Relaxed structures from a DFT study of these cases:
- a 2-atom Cu cluster on Si(100)-(2×1), with one OH and one H on each dimer, and every OH on the same side of the row
- a single Cu adatom on Si(100)-(2×1), with one OH and one H on each dimer, and every OH on the same side of the row
- a 3-atom Cu cluster on Si(100)-(2×1), with one OH and one H on each dimer, and every OH on the same side of the row
- a 4-atom Cu cluster on Si(100)-(2×1), with one OH and one H on each dimer, and every OH on the same side of the row
- a 5-atom Cu cluster on Si(100)-(2×1), with one OH and one H on each dimer, and every OH on the same side of the row
- a 6-atom Cu cluster on Si(100)-(2×1), with one OH and one H on each dimer, and every OH on the same side of the row

They can include metastable forms and reference structures, such as a clean host or a free molecule. Learned potentials proposed many of the starting structures, and made any amorphous part.

A slab (Cu3H24O4Si56), relaxed in r2SCAN+rVV10 with the first 32 atoms held:
87
Lattice="10.8715 0 0 0 10.8715 0 0 0 29.5" pbc="T T F"
H 0.806 0.806 2.006
H 6.239 0.804 2
H 1.912 1.912 2.006
H 7.35 1.914 2
H 3.524 3.524 2.006
H 8.957 3.522 2
H 4.63 4.63 2.006
H 10.068 4.632 2
H 0.804 6.239 2
H 6.242 6.242 2.006
H 7.348 7.348 2.006
H 1.914 7.35 2
H 3.522 8.957 2
H 8.959 8.959 2.006
H 4.632 10.068 2
H 10.066 10.066 2.006
Si 0 0 2.928
Si 5.436 0 2.928
Si 2.718 2.718 2.928
Si 8.154 2.718 2.928
Si 0 5.436 2.928
Si 5.436 5.436 2.928
Si 2.718 8.154 2.928
Si 8.154 8.154 2.928
Si 4.077 1.359 4.287
Si 9.513 1.359 4.287
Si 1.359 4.077 4.287
Si 6.795 4.077 4.287
Si 4.077 6.795 4.287
Si 9.513 6.795 4.287
Si 1.359 9.513 4.287
Si 6.795 9.513 4.287
Si 8.136 0.02 5.646
Si 5.462 2.7 5.64
Si 10.852 2.737 5.641
Si 8.168 5.42 5.636
Si 2.697 5.452 5.633
Si 0.011 8.142 5.643
Si 5.417 8.176 5.645
Si 2.737 10.848 5.639
Si 1.353 1.351 6.922
Si 4.072 4.074 6.917
Si 6.803 6.803 6.931
Si 9.51 9.517 6.946
Si 6.811 1.373 7.077
Si 9.515 4.086 7.06
Si 1.357 6.789 7.052
Si 4.08 9.519 7.072
Si 2.755 2.673 8.222
Si 5.424 5.439 8.22
Si 0.001 0.006 8.252
Si 8.173 8.134 8.266
Si 5.457 0.011 8.443
Si 2.697 8.149 8.431
Si 8.195 2.751 8.506
Si 0.001 5.415 8.465
Si 4.045 1.411 9.715
Si 1.487 3.953 9.704
Si 6.697 4.144 9.709
Si 4.124 6.747 9.68
Si 6.872 9.468 9.692
Si 1.286 9.554 9.703
Si 9.607 1.283 9.782
Si 9.464 6.833 9.784
Cu 10.013 3.714 10.244
Si 2.31 0.395 10.914
Si 4.951 3.201 10.942
Si 3.289 4.922 10.861
Si 7.453 6.037 10.857
Si 5.82 7.772 10.906
Si 10.375 8.668 10.949
Si 8.637 10.354 10.951
Si 0.609 2.058 11.089
Cu 9.409 5.421 11.841
Cu 0.72 4.719 11.859
H 2.695 0.006 12.304
H 5.34 2.844 12.339
O 2.624 5.287 12.404
H 7.822 5.681 12.366
O 5.294 8.186 12.429
H 10.763 8.31 12.352
O 8.083 10.71 12.484
O 0.342 2.107 12.741
H 2.885 6.115 12.825
H 5.816 8.863 12.871
H 10.59 2.807 12.996
H 8.719 0.276 13.059

A slab (Cu3H24O4Si56), relaxed in r2SCAN+rVV10 with the first 32 atoms held:
87
Lattice="10.8715 0 0 0 10.8715 0 0 0 29.5" pbc="T T F"
H 0.806 0.806 2.006
H 6.239 0.804 2
H 1.912 1.912 2.006
H 7.35 1.914 2
H 3.524 3.524 2.006
H 8.957 3.522 2
H 4.63 4.63 2.006
H 10.068 4.632 2
H 0.804 6.239 2
H 6.242 6.242 2.006
H 7.348 7.348 2.006
H 1.914 7.35 2
H 3.522 8.957 2
H 8.959 8.959 2.006
H 4.632 10.068 2
H 10.066 10.066 2.006
Si 0 0 2.928
Si 5.436 0 2.928
Si 2.718 2.718 2.928
Si 8.154 2.718 2.928
Si 0 5.436 2.928
Si 5.436 5.436 2.928
Si 2.718 8.154 2.928
Si 8.154 8.154 2.928
Si 4.077 1.359 4.287
Si 9.513 1.359 4.287
Si 1.359 4.077 4.287
Si 6.795 4.077 4.287
Si 4.077 6.795 4.287
Si 9.513 6.795 4.287
Si 1.359 9.513 4.287
Si 6.795 9.513 4.287
Si 8.146 0.015 5.631
Si 5.445 2.708 5.63
Si 10.85 2.737 5.649
Si 8.174 5.416 5.643
Si 2.696 5.456 5.649
Si 0.022 8.13 5.641
Si 5.42 8.168 5.637
Si 2.731 10.862 5.639
Si 1.356 1.358 6.944
Si 4.078 4.077 6.938
Si 6.794 6.794 6.93
Si 9.519 9.511 6.926
Si 6.811 1.377 7.024
Si 4.05 9.49 7.049
Si 9.505 4.074 7.08
Si 1.351 6.792 7.081
Si 5.447 5.424 8.227
Si 8.179 8.138 8.222
Si 0.015 10.853 8.239
Si 5.446 -0.001 8.34
Si 2.695 2.736 8.252
Si 8.133 2.707 8.466
Si 10.856 5.436 8.471
Si 2.724 8.148 8.468
Si 9.564 1.262 9.689
Si 1.4 4.02 9.74
Si 6.715 4.138 9.725
Si 4.155 6.718 9.682
Si 9.425 6.844 9.733
Si 1.285 9.552 9.727
Si 3.964 1.457 9.769
Si 6.9 9.338 9.774
Cu 5.844 0.338 10.54
Si 2.09 0.534 10.892
Si 0.414 2.24 10.915
Si 4.885 3.313 10.934
Si 3.174 5 10.912
Si 7.649 5.897 10.947
Si 10.396 8.603 10.935
Si 8.727 10.322 10.922
Si 5.922 7.562 10.967
Cu 4.13 0.471 12.117
H 8.053 5.501 12.33
H 10.772 8.246 12.336
H 2.523 0.176 12.408
O 10.706 2.58 12.446
H 5.213 2.982 12.361
O 2.673 5.434 12.441
O 5.448 7.947 12.515
H 5.216 8.889 12.631
O 8.36 10.796 12.55
Cu 6.361 0.106 12.751
H 8.949 0.619 12.878
H 0.321 3.248 12.94
H 3.254 6.055 12.893

A slab (Cu3H24O4Si56, net moment 1 μB), relaxed in r2SCAN+rVV10 with the first 32 atoms held:
87
Lattice="10.8715 0 0 0 10.8715 0 0 0 29.5" pbc="T T F"
H 0.806 0.806 2.006
H 6.239 0.804 2
H 1.912 1.912 2.006
H 7.35 1.914 2
H 3.524 3.524 2.006
H 8.957 3.522 2
H 4.63 4.63 2.006
H 10.068 4.632 2
H 0.804 6.239 2
H 6.242 6.242 2.006
H 7.348 7.348 2.006
H 1.914 7.35 2
H 3.522 8.957 2
H 8.959 8.959 2.006
H 4.632 10.068 2
H 10.066 10.066 2.006
Si 0 0 2.928
Si 5.436 0 2.928
Si 2.718 2.718 2.928
Si 8.154 2.718 2.928
Si 0 5.436 2.928
Si 5.436 5.436 2.928
Si 2.718 8.154 2.928
Si 8.154 8.154 2.928
Si 4.077 1.359 4.287
Si 9.513 1.359 4.287
Si 1.359 4.077 4.287
Si 6.795 4.077 4.287
Si 4.077 6.795 4.287
Si 9.513 6.795 4.287
Si 1.359 9.513 4.287
Si 6.795 9.513 4.287
Si 8.142 0.014 5.641
Si 5.454 2.694 5.643
Si 10.838 2.745 5.645
Si 8.166 5.423 5.646
Si 2.696 5.459 5.648
Si 0.018 8.129 5.645
Si 5.422 8.17 5.642
Si 2.743 10.86 5.627
Si 1.359 1.359 6.906
Si 4.071 4.07 6.933
Si 6.796 6.798 6.948
Si 9.496 9.488 6.936
Si 4.091 9.536 7.045
Si 6.796 1.349 7.065
Si 9.485 4.076 7.083
Si 1.36 6.8 7.085
Si 0.044 10.829 8.205
Si 2.67 2.743 8.251
Si 5.442 5.412 8.254
Si 8.118 8.173 8.303
Si 2.756 8.184 8.437
Si 8.123 2.684 8.506
Si 10.842 5.441 8.466
Si 5.459 10.863 8.48
Si 9.619 1.253 9.649
Si 4.187 6.784 9.676
Si 9.443 6.862 9.734
Si 1.347 9.581 9.713
Si 3.969 1.556 9.798
Si 1.383 4.044 9.751
Si 6.71 4.164 9.806
Si 6.906 9.486 9.923
Cu 6.42 1.796 10.256
Cu 5.007 10.644 10.809
Si 0.462 2.202 10.929
Si 3.121 5.119 10.923
Si 2.21 0.504 10.978
Si 7.697 5.918 11.009
Si 5.963 7.597 11.014
Si 10.494 8.582 10.951
Si 8.877 10.342 10.971
Si 4.79 3.405 11.058
Cu 6.79 0.308 12.123
H 0.029 8.192 12.333
H 2.486 0.165 12.408
O 10.643 2.451 12.44
H 8.1 5.516 12.389
O 2.592 5.591 12.428
H 5.028 3.097 12.499
O 8.726 0.025 12.606
O 5.474 7.843 12.59
H 9.241 0.832 12.783
H 5.252 8.769 12.771
H 3.182 6.196 12.891
H 0.271 2.984 13.066

A slab (Cu3H24O4Si56, net moment 1 μB), relaxed in r2SCAN+rVV10 with the first 32 atoms held:
87
Lattice="10.8715 0 0 0 10.8715 0 0 0 29.5" pbc="T T F"
H 0.806 0.806 2.006
H 6.239 0.804 2
H 1.912 1.912 2.006
H 7.35 1.914 2
H 3.524 3.524 2.006
H 8.957 3.522 2
H 4.63 4.63 2.006
H 10.068 4.632 2
H 0.804 6.239 2
H 6.242 6.242 2.006
H 7.348 7.348 2.006
H 1.914 7.35 2
H 3.522 8.957 2
H 8.959 8.959 2.006
H 4.632 10.068 2
H 10.066 10.066 2.006
Si 0 0 2.928
Si 5.436 0 2.928
Si 2.718 2.718 2.928
Si 8.154 2.718 2.928
Si 0 5.436 2.928
Si 5.436 5.436 2.928
Si 2.718 8.154 2.928
Si 8.154 8.154 2.928
Si 4.077 1.359 4.287
Si 9.513 1.359 4.287
Si 1.359 4.077 4.287
Si 6.795 4.077 4.287
Si 4.077 6.795 4.287
Si 9.513 6.795 4.287
Si 1.359 9.513 4.287
Si 6.795 9.513 4.287
Si 8.142 0.013 5.648
Si 5.45 2.696 5.644
Si 10.85 2.744 5.638
Si 8.167 5.439 5.637
Si 0.027 8.12 5.647
Si 5.417 8.166 5.636
Si 2.742 10.851 5.631
Si 2.696 5.458 5.65
Si 1.368 1.364 6.903
Si 4.076 4.08 6.936
Si 6.793 6.808 6.938
Si 9.511 9.488 6.927
Si 6.792 1.357 7.066
Si 9.546 4.138 7.053
Si 1.363 6.793 7.098
Si 4.047 9.473 7.055
Si 2.677 2.743 8.244
Si 5.449 5.429 8.245
Si 0.056 10.826 8.195
Si 8.146 8.159 8.279
Si 8.196 2.774 8.421
Si 0.01 5.461 8.525
Si 2.735 8.115 8.513
Si 5.413 10.806 8.453
Si 9.607 1.288 9.572
Cu 6.398 1.801 9.631
Si 3.979 1.433 9.655
Si 1.264 9.525 9.745
Si 1.447 4.019 9.787
Si 6.713 4.172 9.757
Si 4.18 6.675 9.757
Si 9.422 6.879 9.772
Si 6.832 9.443 9.78
Si 2.112 0.521 10.863
Si 0.42 2.214 10.894
Si 8.648 10.474 10.872
Si 3.33 4.826 10.999
Si 7.657 5.928 11.002
Si 5.937 7.629 11.009
Si 10.313 8.697 10.985
Si 5.078 3.029 11.198
Cu 4.122 0.813 11.973
Cu 6.381 1.184 12.068
H 2.572 0.244 12.365
O 8.243 0.344 12.371
O 10.608 2.44 12.409
H 8.048 5.529 12.387
H 10.694 8.355 12.388
O 2.808 5.261 12.519
H 8.919 0.987 12.644
O 5.473 8.011 12.554
H 5.342 10.818 12.611
H 5.344 8.96 12.717
H 0.23 2.976 13.038
H 3.384 5.86 13.004

A slab (Cu3H24O4Si56), relaxed in PBEsol with the first 32 atoms held:
87
Lattice="10.8715 0 0 0 10.8715 0 0 0 29.5" pbc="T T F"
H 0.806 0.806 2.006
H 6.239 0.804 2
H 1.912 1.912 2.006
H 7.35 1.914 2
H 3.524 3.524 2.006
H 8.957 3.522 2
H 4.63 4.63 2.006
H 10.068 4.632 2
H 0.804 6.239 2
H 6.242 6.242 2.006
H 7.348 7.348 2.006
H 1.914 7.35 2
H 3.522 8.957 2
H 8.959 8.959 2.006
H 4.632 10.068 2
H 10.066 10.066 2.006
Si 0 0 2.928
Si 5.436 0 2.928
Si 2.718 2.718 2.928
Si 8.154 2.718 2.928
Si 0 5.436 2.928
Si 5.436 5.436 2.928
Si 2.718 8.154 2.928
Si 8.154 8.154 2.928
Si 4.077 1.359 4.287
Si 9.513 1.359 4.287
Si 1.359 4.077 4.287
Si 6.795 4.077 4.287
Si 4.077 6.795 4.287
Si 9.513 6.795 4.287
Si 1.359 9.513 4.287
Si 6.795 9.513 4.287
Si 0 2.733 5.637
Si 5.454 2.7 5.621
Si 8.161 5.427 5.634
Si 2.682 5.461 5.638
Si 0.015 8.138 5.642
Si 5.406 8.191 5.642
Si 2.731 10.858 5.642
Si 8.144 10.864 5.629
Si 1.358 1.353 6.95
Si 4.063 4.069 6.898
Si 6.79 6.814 6.92
Si 6.788 1.331 7.01
Si 9.544 4.106 7.029
Si 9.504 9.495 6.952
Si 1.347 6.805 7.072
Si 4.067 9.535 7.079
Si 2.768 2.691 8.242
Si 5.377 5.474 8.184
Si 10.858 0.002 8.25
Si 8.197 2.668 8.316
Si 8.157 8.111 8.269
Si 2.688 8.183 8.449
Si 5.464 0.017 8.467
Si 10.857 5.447 8.461
Si 6.742 4.142 9.539
Si 1.447 4.016 9.639
Si 4.109 6.76 9.686
Si 6.863 9.441 9.705
Si 1.267 9.585 9.724
Si 9.631 1.31 9.793
Si 4.057 1.422 9.771
Si 9.446 6.835 9.783
Cu 7.489 1.932 10.459
Si 4.904 3.342 10.843
Si 7.546 5.941 10.839
Si 2.257 0.469 10.93
Si 0.643 2.219 10.872
Si 3.158 4.983 10.869
Si 5.889 7.672 10.889
Si 10.351 8.666 10.941
Si 8.618 10.347 10.983
Cu 7.052 3.784 11.882
Cu 9.112 2.631 12.015
H 2.604 0.102 12.347
H 7.708 5.316 12.328
H 5.427 3.283 12.356
O 2.592 5.306 12.415
O 5.38 8.039 12.44
H 10.724 8.332 12.36
O 0.182 2.712 12.474
O 8.203 10.564 12.594
H 7.885 0.613 12.748
H 0.617 3.536 12.775
H 3.106 5.966 12.914
H 5.981 8.629 12.929

A slab (Cu3H24O4Si56), relaxed in rev-vdW-DF2 with the first 32 atoms held:
87
Lattice="10.8715 0 0 0 10.8715 0 0 0 29.5" pbc="T T F"
H 0.806 0.806 2.006
H 6.239 0.804 2
H 1.912 1.912 2.006
H 7.35 1.914 2
H 3.524 3.524 2.006
H 8.957 3.522 2
H 4.63 4.63 2.006
H 10.068 4.632 2
H 0.804 6.239 2
H 6.242 6.242 2.006
H 7.348 7.348 2.006
H 1.914 7.35 2
H 3.522 8.957 2
H 8.959 8.959 2.006
H 4.632 10.068 2
H 10.066 10.066 2.006
Si 0 0 2.928
Si 5.436 0 2.928
Si 2.718 2.718 2.928
Si 8.154 2.718 2.928
Si 0 5.436 2.928
Si 5.436 5.436 2.928
Si 2.718 8.154 2.928
Si 8.154 8.154 2.928
Si 4.077 1.359 4.287
Si 9.513 1.359 4.287
Si 1.359 4.077 4.287
Si 6.795 4.077 4.287
Si 4.077 6.795 4.287
Si 9.513 6.795 4.287
Si 1.359 9.513 4.287
Si 6.795 9.513 4.287
Si 8.14 0 5.646
Si 5.457 2.7 5.637
Si 8.159 5.425 5.648
Si 10.864 2.735 5.652
Si 2.683 5.459 5.651
Si 0.012 8.138 5.652
Si 5.408 8.188 5.655
Si 2.73 10.858 5.651
Si 4.064 4.067 6.925
Si 6.785 6.807 6.946
Si 1.352 1.348 6.964
Si 9.499 9.493 6.97
Si 6.795 1.345 7.051
Si 9.523 4.093 7.064
Si 1.34 6.8 7.092
Si 4.069 9.537 7.098
Si 5.373 5.468 8.232
Si 2.754 2.689 8.266
Si 8.151 8.111 8.299
Si 10.862 10.861 8.28
Si 8.178 2.68 8.412
Si 5.463 0.026 8.5
Si 10.843 5.437 8.49
Si 2.685 8.182 8.471
Si 1.427 4.004 9.675
Si 6.71 4.153 9.651
Si 4.092 6.766 9.73
Si 6.863 9.45 9.745
Si 9.659 1.29 9.848
Si 4.048 1.428 9.808
Si 9.438 6.829 9.826
Si 1.275 9.577 9.77
Cu 7.583 1.963 10.634
Si 0.65 2.211 10.949
Si 4.843 3.353 10.929
Si 3.105 5.008 10.922
Si 7.53 5.975 10.925
Si 5.86 7.702 10.941
Si 2.272 0.454 10.996
Si 10.371 8.639 11.005
Si 8.628 10.324 11.048
Cu 7.004 3.793 12.043
Cu 9.089 2.726 12.33
H 2.643 0.07 12.401
H 5.324 3.248 12.437
H 7.68 5.404 12.412
H 10.755 8.293 12.417
O 2.478 5.336 12.454
O 5.319 8.082 12.487
O 0.222 2.725 12.559
O 8.211 10.488 12.673
H 7.854 0.507 12.88
H 0.696 3.529 12.857
H 2.941 6.02 12.969
H 5.916 8.653 13.003

A slab (Cu3H24O4Si56), relaxed in PBEsol with the first 32 atoms held:
87
Lattice="10.8715 0 0 0 10.8715 0 0 0 29.5" pbc="T T F"
H 0.806 0.806 2.006
H 6.239 0.804 2
H 1.912 1.912 2.006
H 7.35 1.914 2
H 3.524 3.524 2.006
H 8.957 3.522 2
H 4.63 4.63 2.006
H 10.068 4.632 2
H 0.804 6.239 2
H 6.242 6.242 2.006
H 7.348 7.348 2.006
H 1.914 7.35 2
H 3.522 8.957 2
H 8.959 8.959 2.006
H 4.632 10.068 2
H 10.066 10.066 2.006
Si 0 0 2.928
Si 5.436 0 2.928
Si 2.718 2.718 2.928
Si 8.154 2.718 2.928
Si 0 5.436 2.928
Si 5.436 5.436 2.928
Si 2.718 8.154 2.928
Si 8.154 8.154 2.928
Si 4.077 1.359 4.287
Si 9.513 1.359 4.287
Si 1.359 4.077 4.287
Si 6.795 4.077 4.287
Si 4.077 6.795 4.287
Si 9.513 6.795 4.287
Si 1.359 9.513 4.287
Si 6.795 9.513 4.287
Si 8.151 0.015 5.625
Si 5.446 2.707 5.626
Si 10.844 2.742 5.643
Si 8.173 5.421 5.643
Si 2.693 5.459 5.644
Si 0.022 8.127 5.638
Si 5.421 8.161 5.633
Si 2.73 10.863 5.634
Si 1.352 1.363 6.929
Si 4.078 4.082 6.928
Si 6.797 6.799 6.935
Si 9.52 9.508 6.921
Si 6.817 1.377 7.013
Si 4.035 9.468 7.035
Si 9.501 4.077 7.076
Si 1.341 6.782 7.077
Si 2.678 2.755 8.236
Si 5.458 5.413 8.231
Si 8.159 8.164 8.233
Si 0.033 10.843 8.228
Si 5.459 10.845 8.307
Si 8.131 2.708 8.466
Si 10.847 5.433 8.471
Si 2.715 8.127 8.455
Si 3.993 1.415 9.645
Si 9.582 1.267 9.664
Si 1.389 4.016 9.75
Si 6.728 4.138 9.748
Si 4.154 6.71 9.668
Si 9.411 6.854 9.717
Si 1.295 9.536 9.723
Si 6.853 9.399 9.763
Cu 6.131 0.689 10.388
Si 2.165 0.515 10.848
Si 0.453 2.193 10.904
Si 4.881 3.248 10.898
Si 3.192 4.971 10.895
Si 7.625 5.947 10.943
Si 5.893 7.611 10.946
Si 10.371 8.618 10.909
Si 8.713 10.354 10.909
Cu 4.295 0.571 11.924
H 2.728 0.168 12.341
H 8.03 5.568 12.342
H 10.716 8.282 12.335
O 10.691 2.443 12.444
H 5.125 2.909 12.357
O 2.747 5.394 12.451
O 5.383 8.034 12.481
Cu 6.489 0.132 12.599
H 5.25 9.015 12.574
O 8.483 10.818 12.574
H 9.033 0.727 12.808
H 3.321 6.07 12.856
H 0.344 3.01 13.035

A slab (Cu3H24O4Si56), relaxed in rev-vdW-DF2 with the first 32 atoms held:
87
Lattice="10.8715 0 0 0 10.8715 0 0 0 29.5" pbc="T T F"
H 0.806 0.806 2.006
H 6.239 0.804 2
H 1.912 1.912 2.006
H 7.35 1.914 2
H 3.524 3.524 2.006
H 8.957 3.522 2
H 4.63 4.63 2.006
H 10.068 4.632 2
H 0.804 6.239 2
H 6.242 6.242 2.006
H 7.348 7.348 2.006
H 1.914 7.35 2
H 3.522 8.957 2
H 8.959 8.959 2.006
H 4.632 10.068 2
H 10.066 10.066 2.006
Si 0 0 2.928
Si 5.436 0 2.928
Si 2.718 2.718 2.928
Si 8.154 2.718 2.928
Si 0 5.436 2.928
Si 5.436 5.436 2.928
Si 2.718 8.154 2.928
Si 8.154 8.154 2.928
Si 4.077 1.359 4.287
Si 9.513 1.359 4.287
Si 1.359 4.077 4.287
Si 6.795 4.077 4.287
Si 4.077 6.795 4.287
Si 9.513 6.795 4.287
Si 1.359 9.513 4.287
Si 6.795 9.513 4.287
Si 8.143 0.014 5.643
Si 5.443 2.705 5.642
Si 5.421 8.169 5.648
Si 2.733 10.863 5.65
Si 10.851 2.737 5.657
Si 8.174 5.419 5.653
Si 2.696 5.457 5.656
Si 0.021 8.129 5.65
Si 9.516 9.509 6.944
Si 1.358 1.359 6.959
Si 6.806 1.371 7.049
Si 4.078 4.081 6.953
Si 6.796 6.797 6.951
Si 9.506 4.075 7.095
Si 1.352 6.791 7.097
Si 4.055 9.494 7.07
Si 2.688 2.748 8.275
Si 5.45 5.423 8.251
Si 8.18 8.139 8.258
Si 0.021 10.847 8.256
Si 5.445 10.868 8.393
Si 8.133 2.706 8.482
Si 10.858 5.435 8.496
Si 2.728 8.147 8.489
Si 9.564 1.257 9.702
Si 4.158 6.719 9.712
Si 3.951 1.473 9.806
Si 1.397 4.026 9.787
Si 6.717 4.133 9.752
Si 9.431 6.841 9.772
Si 6.903 9.339 9.828
Si 1.292 9.55 9.757
Cu 5.78 0.313 10.648
Si 2.1 0.53 10.935
Si 0.405 2.231 10.947
Si 4.892 3.316 10.981
Si 3.175 5.008 10.958
Si 7.661 5.881 10.99
Si 5.928 7.546 11.014
Si 10.41 8.599 10.982
Si 8.743 10.329 10.964
Cu 4.109 0.328 12.325
H 5.242 2.988 12.411
H 8.068 5.473 12.379
H 10.801 8.236 12.388
H 2.457 0.155 12.472
O 10.643 2.538 12.484
O 2.664 5.461 12.494
O 5.438 7.89 12.582
O 8.398 10.853 12.598
H 5.247 8.847 12.741
Cu 6.385 0.106 12.872
H 8.978 0.72 12.881
H 0.257 3.183 13.026
H 3.262 6.08 12.951

A slab (Cu4H24O4Si56), relaxed in r2SCAN+rVV10 with the first 32 atoms held:
88
Lattice="10.8715 0 0 0 10.8715 0 0 0 29.5" pbc="T T F"
H 0.806 0.806 2.006
H 6.239 0.804 2
H 1.912 1.912 2.006
H 7.35 1.914 2
H 3.524 3.524 2.006
H 8.957 3.522 2
H 4.63 4.63 2.006
H 10.068 4.632 2
H 0.804 6.239 2
H 6.242 6.242 2.006
H 7.348 7.348 2.006
H 1.914 7.35 2
H 3.522 8.957 2
H 8.959 8.959 2.006
H 4.632 10.068 2
H 10.066 10.066 2.006
Si 0 0 2.928
Si 5.436 0 2.928
Si 2.718 2.718 2.928
Si 8.154 2.718 2.928
Si 0 5.436 2.928
Si 5.436 5.436 2.928
Si 2.718 8.154 2.928
Si 8.154 8.154 2.928
Si 4.077 1.359 4.287
Si 9.513 1.359 4.287
Si 1.359 4.077 4.287
Si 6.795 4.077 4.287
Si 4.077 6.795 4.287
Si 9.513 6.795 4.287
Si 1.359 9.513 4.287
Si 6.795 9.513 4.287
Si 5.452 2.697 5.645
Si 2.701 5.449 5.641
Si 8.179 5.422 5.626
Si 0.021 8.122 5.641
Si 5.41 8.178 5.647
Si 8.135 0.016 5.652
Si 10.853 2.744 5.652
Si 2.725 10.868 5.653
Si 4.073 4.072 6.932
Si 6.817 6.806 6.904
Si 9.52 9.498 6.926
Si 1.372 1.394 6.96
Si 6.787 1.36 7.074
Si 9.51 4.099 7.06
Si 1.342 6.761 7.063
Si 4.065 9.523 7.074
Si 5.499 5.405 8.197
Si 0.029 10.84 8.232
Si 2.738 2.748 8.32
Si 8.167 8.138 8.262
Si 8.167 2.729 8.443
Si 2.716 8.109 8.442
Si 5.406 0.008 8.467
Si 0.007 5.415 8.499
Si 9.568 1.269 9.655
Si 6.725 4.102 9.717
Si 4.242 6.688 9.682
Si 6.829 9.448 9.686
Si 3.999 1.405 9.761
Si 1.335 3.925 9.816
Si 9.473 6.848 9.787
Si 1.297 9.559 9.791
Cu 2.234 7.444 10.708
Si 7.581 5.94 10.912
Si 10.252 8.793 10.916
Si 8.533 10.466 10.898
Si 2.211 0.475 10.993
Si 0.432 2.102 10.983
Si 4.97 3.158 10.967
Si 5.919 7.703 10.955
Si 3.46 5.047 11.184
Cu 1.206 5.363 11.53
Cu 9.743 5.59 11.866
H 5.445 2.746 12.32
Cu 0.48 7.361 12.335
O 8.035 0.023 12.423
H 2.592 0.088 12.383
H 8.064 5.521 12.35
O 10.791 2.4 12.535
O 5.394 8.152 12.461
H 10.424 8.679 12.525
H 10.716 3.354 12.724
O 3.929 5.345 12.762
H 8.589 0.67 12.875
H 5.888 8.862 12.883
H 3.623 6.195 13.105

A slab (Cu4H24O4Si56), relaxed in r2SCAN+rVV10 with the first 32 atoms held:
88
Lattice="10.8715 0 0 0 10.8715 0 0 0 29.5" pbc="T T F"
H 0.806 0.806 2.006
H 6.239 0.804 2
H 1.912 1.912 2.006
H 7.35 1.914 2
H 3.524 3.524 2.006
H 8.957 3.522 2
H 4.63 4.63 2.006
H 10.068 4.632 2
H 0.804 6.239 2
H 6.242 6.242 2.006
H 7.348 7.348 2.006
H 1.914 7.35 2
H 3.522 8.957 2
H 8.959 8.959 2.006
H 4.632 10.068 2
H 10.066 10.066 2.006
Si 0 0 2.928
Si 5.436 0 2.928
Si 2.718 2.718 2.928
Si 8.154 2.718 2.928
Si 0 5.436 2.928
Si 5.436 5.436 2.928
Si 2.718 8.154 2.928
Si 8.154 8.154 2.928
Si 4.077 1.359 4.287
Si 9.513 1.359 4.287
Si 1.359 4.077 4.287
Si 6.795 4.077 4.287
Si 4.077 6.795 4.287
Si 9.513 6.795 4.287
Si 1.359 9.513 4.287
Si 6.795 9.513 4.287
Si 5.455 2.683 5.647
Si 10.851 2.74 5.645
Si 8.17 5.429 5.641
Si 2.707 5.455 5.633
Si 0.019 8.143 5.643
Si 2.732 10.857 5.642
Si 8.133 0.012 5.651
Si 5.416 8.175 5.654
Si 1.359 1.363 6.93
Si 4.085 4.08 6.916
Si 6.805 6.807 6.943
Si 9.517 9.517 6.943
Si 1.381 6.808 7.044
Si 6.775 1.325 7.087
Si 9.487 4.069 7.061
Si 4.051 9.5 7.074
Si 2.726 2.728 8.238
Si 5.48 5.396 8.239
Si 8.164 8.163 8.284
Si 0.013 10.87 8.261
Si 8.133 2.704 8.448
Si 0.015 5.452 8.401
Si 2.718 8.134 8.518
Si 5.393 10.828 8.517
Si 9.557 1.306 9.683
Si 4.008 1.449 9.734
Si 1.456 4.055 9.716
Si 6.739 4.096 9.725
Si 4.244 6.633 9.797
Si 9.486 6.889 9.757
Si 6.896 9.424 9.823
Si 1.283 9.607 9.833
Cu 4.579 9.063 10.23
Cu 0.865 6.324 10.449
Si 2.101 0.693 10.893
Si 0.379 2.355 10.917
Si 7.798 5.803 10.945
Cu 2.558 7.846 10.941
Si 4.978 3.17 10.991
Si 3.248 4.887 11.03
Si 10.331 8.722 11.025
Si 8.623 10.475 11.013
Si 6.102 7.469 11.101
Cu 3.148 9.841 11.978
H 5.422 2.701 12.337
H 8.207 5.396 12.32
H 2.432 0.402 12.441
O 10.674 2.734 12.43
O 8.135 0.129 12.504
H 10.592 8.414 12.46
O 2.938 5.025 12.657
O 5.873 7.621 12.726
H 8.649 0.849 12.884
H 2.445 5.834 12.86
H 0.383 3.263 12.986
H 5.105 8.165 12.954
